Relaxed structures from a DFT study of an N vacancy near the interface of Si3N4 on the polar faces of Al0.25Ga0.75N

They can include metastable forms and reference structures, such as a clean host or a free molecule. Learned potentials proposed many of the starting structures, and made any amorphous part.

A reaction's end (Al20Ga55H23N145Si50, charge +1), relaxed in HSE06:
293
Lattice="11.4786 0 0 -0.4415 11.4701 0 -0.3003 -0.2072 23.7841" pbc="T T T"
H 7.311 10.305 0.017
N 10.202 1.202 0.472
N 0.042 6.633 0.53
N 9.178 4.411 0.675
N 6.997 1.978 0.803
N 3.838 2.714 0.831
N 0.755 3.523 0.835
N 6.095 5.026 0.767
N 2.128 8.899 0.849
N 10.567 9.681 0.831
N 4.311 11.073 0.764
N 8.31 7.372 0.921
N 5.249 8.04 0.92
N 1.641 0.414 0.959
N 3.104 5.805 0.968
N 7.477 10.417 1.005
Ga 8.748 2.498 1.244
Ga 10.144 7.857 1.336
Al 9.256 10.968 1.322
Ga 6.545 0.27 1.42
Ga 3.369 0.891 1.433
Al 0.41 1.678 1.356
Ga 5.693 3.189 1.398
Ga 10.956 4.872 1.393
Ga 7.839 5.573 1.445
Ga 1.791 7.049 1.375
Al 0.843 10.188 1.426
Ga 2.584 4.092 1.459
Al 4.768 6.267 1.458
Ga 6.993 8.629 1.548
Ga 3.905 9.328 1.497
N 9.231 10.931 3.24
N 0.361 1.751 3.275
N 8.797 2.511 3.256
N 10.967 4.842 3.309
N 10.105 7.836 3.298
N 0.864 10.07 3.335
N 6.532 0.197 3.372
N 3.498 0.948 3.382
N 5.666 3.316 3.359
N 2.578 4.048 3.407
N 7.83 5.542 3.37
N 4.83 6.324 3.381
N 1.734 7.108 3.375
N 3.901 9.316 3.424
N 6.953 8.608 3.458
Ga 1.69 0.44 3.914
Ga 10.101 1.235 3.942
Ga 7.002 2.006 3.923
Al 3.044 5.824 3.918
Ga 10.55 9.641 3.934
Ga 3.907 2.748 3.985
Ga 0.805 3.515 3.962
Ga 9.206 4.281 3.951
Al 6.093 5.049 3.976
Ga -0.03 6.602 3.993
Ga 8.334 7.336 3.981
Al 5.22 8.074 4.017
Al 2.141 8.848 4
Ga 7.458 10.428 3.973
Ga 4.349 11.137 4.033
N 1.696 0.448 5.895
N 10.099 1.213 5.9
N 6.991 1.947 5.901
N 3.897 2.739 5.93
N 0.776 3.534 5.922
N 9.254 4.29 5.908
N 6.112 5.033 5.865
N 3 5.835 5.851
N -0.03 6.548 5.949
N 8.338 7.35 5.922
N 5.197 8.121 5.901
N 2.165 8.842 5.907
N 10.537 9.638 5.89
N 7.428 10.444 5.931
N 4.371 11.12 5.988
Al 6.55 0.203 6.529
Ga 8.764 2.485 6.507
Ga 5.671 3.246 6.526
Ga 2.572 4.041 6.513
Al 10.986 4.791 6.523
Ga 7.876 5.549 6.499
Ga 4.776 6.31 6.508
Al 1.722 7.083 6.492
Ga 10.116 7.861 6.535
Ga 6.981 8.633 6.509
Al 3.897 9.356 6.521
Ga 3.454 0.953 6.558
Ga 0.388 1.726 6.551
Ga 0.83 10.135 6.551
Ga 9.216 10.902 6.55
N 6.539 0.203 8.438
N 10.995 4.777 8.428
N 7.83 5.544 8.446
N 1.722 7.081 8.391
N 3.922 9.317 8.416
N 3.421 0.984 8.526
N 0.419 1.684 8.527
N 8.76 2.483 8.454
N 5.632 3.27 8.489
N 2.614 3.994 8.478
N 4.827 6.303 8.473
N 10.108 7.891 8.486
N 6.953 8.61 8.465
N 0.835 10.171 8.537
N 9.219 10.891 8.516
Ga 9.2 4.289 9.015
Al 6.103 5.019 9.04
Ga -0.041 6.589 9.029
Ga 8.324 7.347 9.023
Al 5.222 8.076 9.02
Ga 10.092 1.22 9.103
Ga 6.981 1.986 9.085
Al 3.898 2.742 9.093
Ga 0.851 3.495 9.117
Ga 3.024 5.798 9.078
Ga 2.154 8.846 9.104
Ga 7.427 10.4 9.085
Ga 4.311 11.123 9.059
Al 1.716 0.436 9.164
Ga 10.556 9.657 9.213
N 9.196 4.292 10.947
N 6.122 4.987 10.94
N 5.21 8.073 10.912
N 3.898 2.748 10.997
N 2.967 5.826 11.03
N -0.022 6.615 10.976
N 8.356 7.362 10.958
N 4.263 11.036 11.005
N 1.679 0.428 11.093
N 10.071 1.279 11.052
N 7.036 1.97 11.059
N 0.827 3.472 11.121
N 2.175 8.793 11.08
N 7.426 10.403 11.059
N 10.54 9.688 11.286
Ga 10.974 4.82 11.497
Ga 7.855 5.585 11.542
Ga 4.781 6.261 11.548
Ga 6.976 8.588 11.541
Ga 6.457 0.165 11.595
Al 0.355 1.69 11.646
Al 8.781 2.558 11.572
Ga 5.662 3.213 11.62
Al 3.925 9.257 11.587
Ga 3.471 0.953 11.7
Al 1.683 7.058 11.656
Ga 10.1 7.823 11.701
Ga 2.608 4.042 11.772
Ga 9.121 11.026 11.753
Ga 0.944 10.102 11.872
H 0.232 1.504 13.227
H 3.697 1.123 13.288
N 6.08 0.058 13.429
N 8.925 2.959 13.376
N 10.793 5.175 13.431
N 5.012 6.106 13.448
N 6.965 8.268 13.432
N 8.097 5.759 13.473
N 1.398 7.151 13.537
N 4.05 8.696 13.55
H 9.664 9.358 13.52
N 2.94 4.292 13.649
N 5.553 3.152 13.719
N 8.981 0.1 13.811
N 1.546 9.821 13.829
H 6.524 3.395 13.938
H -0.025 4.508 13.884
Si 9.161 4.552 13.924
H 4.26 9.63 13.936
Si 8.322 7.364 13.986
Si 5.466 7.617 14.036
Si -0.189 6.775 14.072
Si 4.54 4.657 14.209
H 9.906 9.595 14.185
H 0.45 2.649 14.302
Si 2.384 8.358 14.323
H 9.283 11.115 14.362
Si 5.572 1.38 14.456
Si 6.933 11.257 14.497
Si 8.808 1.775 14.589
N 0.547 3.406 14.989
Si 2.174 3.913 15.116
Si 0.917 10.629 15.128
N 7.225 1.442 15.169
N 1.525 0.83 15.383
N 9.208 4.328 15.588
N 8.51 7.912 15.637
N 10.692 10.67 15.556
N 3.371 2.756 15.7
N 5.707 7.67 15.742
N 4.645 0.482 15.772
N 10.094 1.855 15.771
N -0.402 6.814 15.813
N 6.587 10.21 15.77
N 4.693 4.852 15.938
Si 10.62 3.468 16.025
N 2.818 8.057 16.001
Si -0.098 0.83 16.149
Si 3.022 1.2 16.153
H 9.037 5.11 16.204
N 1.938 5.272 16.233
Si 7.046 8.629 16.259
Si 9.815 7.609 16.734
Si 4.387 7.94 16.744
Si 4.528 3.364 16.843
N 1.308 10.047 16.758
Si 5.267 10.887 16.778
H 6.406 2.078 16.92
Si 3.43 5.413 17.047
Si 0.489 5.763 16.992
Si -0.339 10.225 17.176
N 4.255 9.582 17.372
N 11.068 4.237 17.455
Si 2.525 9.171 17.453
N 5.68 2.376 17.576
H 6.814 6.059 17.673
N 2.587 1.383 17.79
N 10.307 8.932 17.775
N -0.133 0.34 17.869
N 9.398 6.45 17.908
N 4.053 6.717 17.941
N 6.842 0.139 18.022
N 7.107 8.785 17.976
N 3.483 4.027 18.051
H 2.047 0.641 18.208
N 0.599 6.771 18.409
H 8.725 2.166 18.583
Si 7.931 6.006 18.632
Si 7.373 10.381 18.717
Si 2.674 2.752 18.802
Si 10.065 3.906 18.905
Si 5.9 1.299 19.006
N 9.659 2.228 18.974
N 8.361 4.448 19.188
Si 10.567 6.53 19.207
N 2.113 8.855 19.178
Si 10.369 0.703 19.286
N 8.981 10.69 19.34
Si 6.507 8.139 19.549
Si 10.105 9.311 19.483
Si 4.275 6.291 19.665
N 4.98 -0.05 19.799
N 1.3 3.045 19.826
Si 1.599 7.277 19.777
N 10.938 5.002 19.916
N 3.822 2.309 19.973
N 5.422 4.919 20.019
N 2.559 5.875 20.11
N 7.5 6.873 20.078
N 9.891 7.784 20.149
N 4.9 7.94 20.099
N 6.644 9.765 20.149
N 6.405 2.502 20.216
Si 7.108 4.075 20.289
N 2.142 0.331 20.353
N -0.024 9.901 20.422
Si 1.723 10.075 20.42
Si 1.127 4.672 20.468
Si 4.9 3.38 20.613
Si 4.787 9.753 20.64
Si 3.775 0.744 20.65
Si 1.132 1.61 20.908
H -0.381 10.713 20.942
N 10.994 0.942 20.999
Si 8.691 7.379 21.309
H 0.145 8.229 21.336
N 0.69 7.369 21.383
N 3.146 9.898 21.507
Si 7.264 10.1 21.755
N 8.378 0.282 22.011
N 7.35 4.337 22.028
N 0.771 4.836 22.177
N 9.545 6.036 22.203
N 8.2 8.749 22.158
N 5.536 10.157 22.238
H 7.572 0.83 22.329
N 4.073 0.946 22.326
N 4.513 3.65 22.267
Si 9.813 1.259 22.382
N 1.673 2.305 22.393
N 10.112 3.039 22.38
H 5.464 6.144 22.396
Si -0.169 6.245 22.489
Si 8.96 4.41 22.687
Si 5.766 4.755 22.797
Si 4.058 10.833 22.799
Si 3.427 2.417 22.895
Si 0.371 3.355 22.895
H 1.895 8.681 23.613
H 10.222 9.457 23.593
H 7.956 7.322 23.695
H 4.979 7.88 23.685

A reaction's end (Al20Ga55H23N145Si50, charge +1), relaxed in HSE06:
293
Lattice="11.4786 0 0 -0.4415 11.4701 0 -0.3003 -0.2072 23.7841" pbc="T T T"
H 7.302 10.317 0.017
N 10.199 1.2 0.471
N 0.039 6.631 0.534
N 9.176 4.409 0.675
N 6.994 1.98 0.8
N 3.834 2.714 0.83
N 0.752 3.522 0.835
N 6.092 5.027 0.763
N 2.123 8.9 0.847
N 10.564 9.681 0.83
N 4.309 11.073 0.766
N 8.308 7.373 0.919
N 5.245 8.041 0.916
N 1.638 0.415 0.961
N 3.1 5.806 0.967
N 7.474 10.42 1.005
Ga 8.745 2.499 1.239
Ga 10.141 7.858 1.334
Al 9.253 10.97 1.318
Ga 6.541 0.274 1.418
Ga 3.366 0.892 1.431
Al 0.406 1.679 1.354
Ga 5.689 3.191 1.393
Ga 10.953 4.872 1.392
Ga 7.836 5.574 1.44
Ga 1.788 7.051 1.373
Al 0.839 10.189 1.424
Ga 2.58 4.093 1.456
Al 4.765 6.268 1.452
Ga 6.989 8.631 1.544
Ga 3.901 9.329 1.493
N 9.229 10.938 3.238
N 0.358 1.757 3.273
N 8.794 2.517 3.252
N 10.965 4.848 3.309
N 10.102 7.842 3.298
N 0.86 10.076 3.334
N 6.528 0.205 3.369
N 3.495 0.955 3.38
N 5.663 3.322 3.354
N 2.575 4.053 3.405
N 7.828 5.548 3.367
N 4.827 6.329 3.375
N 1.731 7.113 3.373
N 3.897 9.322 3.421
N 6.95 8.614 3.455
Ga 1.688 0.448 3.908
Ga 10.098 1.244 3.938
Ga 6.999 2.014 3.92
Ga 9.205 4.287 3.946
Al 3.041 5.829 3.912
Ga 10.546 9.648 3.931
Ga 3.905 2.754 3.982
Ga 0.803 3.521 3.96
Al 6.089 5.055 3.969
Ga -0.033 6.608 3.991
Ga 8.331 7.342 3.976
Al 5.215 8.079 4.009
Al 2.138 8.854 3.995
Ga 7.454 10.437 3.964
Ga 4.346 11.144 4.029
N 2.998 5.843 5.847
N 1.694 0.461 5.89
N 10.097 1.228 5.895
N 6.989 1.96 5.899
N 3.897 2.749 5.927
N 0.774 3.544 5.921
N 9.255 4.301 5.903
N 6.108 5.042 5.857
N -0.033 6.561 5.95
N 8.336 7.362 5.922
N 5.19 8.13 5.892
N 2.162 8.852 5.901
N 10.534 9.651 5.891
N 7.422 10.459 5.921
N 4.369 11.131 5.984
Al 6.546 0.217 6.524
Ga 0.385 1.737 6.549
Ga 8.761 2.499 6.505
Ga 5.669 3.258 6.525
Ga 2.571 4.05 6.509
Al 10.985 4.802 6.52
Ga 7.872 5.555 6.487
Ga 4.774 6.318 6.503
Al 1.723 7.094 6.487
Ga 10.114 7.874 6.532
Ga 6.97 8.65 6.491
Al 3.892 9.368 6.514
Ga 0.833 10.149 6.538
Ga 9.208 10.921 6.537
Ga 3.453 0.965 6.555
N 6.535 0.221 8.434
N 10.998 4.796 8.427
N 7.827 5.552 8.431
N 1.726 7.093 8.389
N 6.934 8.634 8.442
N 3.914 9.332 8.408
N 3.421 1 8.523
N 0.415 1.698 8.528
N 8.759 2.506 8.454
N 5.633 3.285 8.491
N 2.614 4.003 8.474
N 4.828 6.311 8.467
N 10.104 7.911 8.498
N 0.844 10.191 8.524
N 9.208 10.92 8.5
Ga 9.203 4.311 9.015
Al 6.105 5.032 9.044
Ga -0.03 6.6 9.021
Ga 8.29 7.363 8.976
Al 5.208 8.088 9.01
Ga 10.086 1.244 9.107
Ga 6.982 2.002 9.087
Al 3.9 2.755 9.093
Ga 0.852 3.509 9.117
Ga 3.028 5.805 9.076
Ga 2.154 8.858 9.104
Ga 7.419 10.415 9.076
Ga 4.309 11.136 9.055
Al 1.719 0.455 9.164
Ga 10.56 9.711 9.165
N 9.211 4.327 10.946
N 8.311 7.397 10.901
N 5.183 8.079 10.897
N 3.906 2.76 10.996
N 6.14 5.004 10.95
N 2.97 5.825 11.022
N -0.022 6.66 10.993
N 7.42 10.416 11.045
N 4.262 11.047 11
N 1.681 0.443 11.094
N 10.063 1.302 11.056
N 7.044 1.988 11.063
N 0.827 3.491 11.116
N 2.172 8.804 11.079
N 10.546 9.75 11.253
Ga 10.063 7.913 11.433
Ga 10.988 4.851 11.514
Ga 7.877 5.625 11.544
Ga 6.931 8.614 11.54
Ga 6.457 0.179 11.591
Al 0.352 1.706 11.644
Al 8.786 2.596 11.58
Ga 5.669 3.227 11.624
Ga 4.782 6.266 11.555
Al 3.919 9.27 11.591
Ga 3.475 0.966 11.699
Al 1.714 7.066 11.681
Ga 2.61 4.045 11.777
Ga 9.105 11.047 11.763
Ga 0.95 10.113 11.873
H 0.226 1.517 13.223
H 9.154 8.463 13.163
H 3.707 1.118 13.288
N 6.084 0.037 13.424
N 8.929 3.017 13.386
N 8.272 5.926 13.426
N 6.797 8.308 13.422
N 10.892 5.176 13.454
N 4.995 6.083 13.458
N 1.609 7.049 13.572
H 10.662 7.728 13.601
N 4.031 8.716 13.562
N 5.562 3.139 13.721
N 2.94 4.24 13.657
N 9.007 0.044 13.796
N 1.511 9.771 13.821
H 6.533 3.378 13.945
H 0.029 4.45 13.862
Si 9.216 4.633 13.932
Si 8.23 7.558 13.933
H 4.292 9.642 13.937
Si 5.389 7.606 14.06
Si 4.533 4.63 14.215
Si 0.058 6.701 14.179
H 0.46 2.617 14.328
Si 2.423 8.352 14.333
H 9.307 11.038 14.357
Si 5.58 1.36 14.452
Si 6.944 11.23 14.488
Si 8.822 1.774 14.561
N 0.561 3.365 15.024
N 7.246 1.422 15.14
Si 2.183 3.878 15.134
Si 0.888 10.594 15.113
N 1.525 0.795 15.37
N 10.664 10.65 15.524
N 9.231 4.365 15.59
N 8.514 7.938 15.621
N 3.381 2.727 15.708
N 4.654 0.464 15.771
N 10.086 1.848 15.757
N 5.694 7.66 15.76
N 6.589 10.2 15.777
N 4.698 4.826 15.943
N -0.336 6.759 15.874
Si 10.617 3.459 16.031
N 2.822 8.052 16.023
Si -0.107 0.812 16.125
Si 3.02 1.169 16.15
H 9.089 5.138 16.226
N 1.948 5.238 16.253
Si 7.044 8.617 16.269
Si 9.829 7.586 16.709
N 1.282 10.021 16.747
Si 4.535 3.338 16.849
Si 4.386 7.936 16.775
Si 5.269 10.874 16.783
H 6.417 2.058 16.927
Si 0.507 5.717 17.043
Si 3.446 5.393 17.055
Si -0.368 10.208 17.15
N 4.248 9.584 17.391
N 11.068 4.199 17.478
Si 2.511 9.167 17.454
N 5.689 2.356 17.581
H 6.812 6.046 17.672
N -0.152 0.323 17.848
N 2.578 1.36 17.788
N 10.304 8.908 17.766
N 9.399 6.437 17.898
N 6.848 0.126 18.028
N 4.061 6.696 17.956
N 7.099 8.769 17.984
N 3.494 4.005 18.058
H 2.023 0.627 18.199
N 0.609 6.739 18.446
H 8.722 2.142 18.564
Si 7.933 5.995 18.626
Si 7.374 10.364 18.721
Si 2.674 2.732 18.801
Si 10.058 3.882 18.919
Si 5.906 1.283 19.014
N 9.644 2.205 18.984
N 8.358 4.437 19.188
Si 10.562 6.51 19.209
N 2.11 8.843 19.183
Si 10.365 0.683 19.278
N 8.983 10.667 19.339
Si 10.109 9.291 19.473
Si 6.505 8.125 19.556
Si 4.276 6.277 19.678
N 4.984 -0.062 19.808
N 1.302 3.034 19.828
Si 1.602 7.267 19.799
N 10.928 4.982 19.928
N 3.823 2.292 19.974
N 5.424 4.906 20.026
N 2.564 5.863 20.13
N 7.502 6.859 20.077
N 9.893 7.768 20.149
N 4.899 7.927 20.111
N 6.405 2.49 20.222
N 6.644 9.752 20.155
Si 7.105 4.066 20.291
N 2.14 0.32 20.356
N -0.026 9.889 20.418
Si 1.72 10.064 20.421
Si 1.125 4.66 20.472
Si 4.899 3.366 20.614
Si 4.787 9.741 20.646
Si 3.774 0.73 20.654
Si 1.13 1.599 20.908
H -0.388 10.698 20.937
N 10.992 0.931 20.996
Si 8.693 7.368 21.309
H 0.145 8.224 21.348
N 0.693 7.367 21.402
N 3.144 9.891 21.511
Si 7.265 10.086 21.758
N 8.378 0.27 22.011
N 7.348 4.33 22.029
N 0.769 4.829 22.182
N 9.545 6.029 22.207
N 8.201 8.735 22.161
N 5.536 10.146 22.244
H 7.57 0.82 22.319
N 4.07 0.939 22.33
N 4.51 3.642 22.267
Si 9.812 1.251 22.376
N 1.668 2.296 22.395
N 10.108 3.031 22.379
H 5.459 6.139 22.391
Si -0.17 6.239 22.495
Si 8.958 4.404 22.686
Si 5.763 4.751 22.792
Si 4.057 10.826 22.8
Si 3.423 2.411 22.894
Si 0.367 3.348 22.896
H 1.89 8.682 23.611
H 10.218 9.457 23.592
H 7.956 7.328 23.693
H 4.976 7.885 23.681
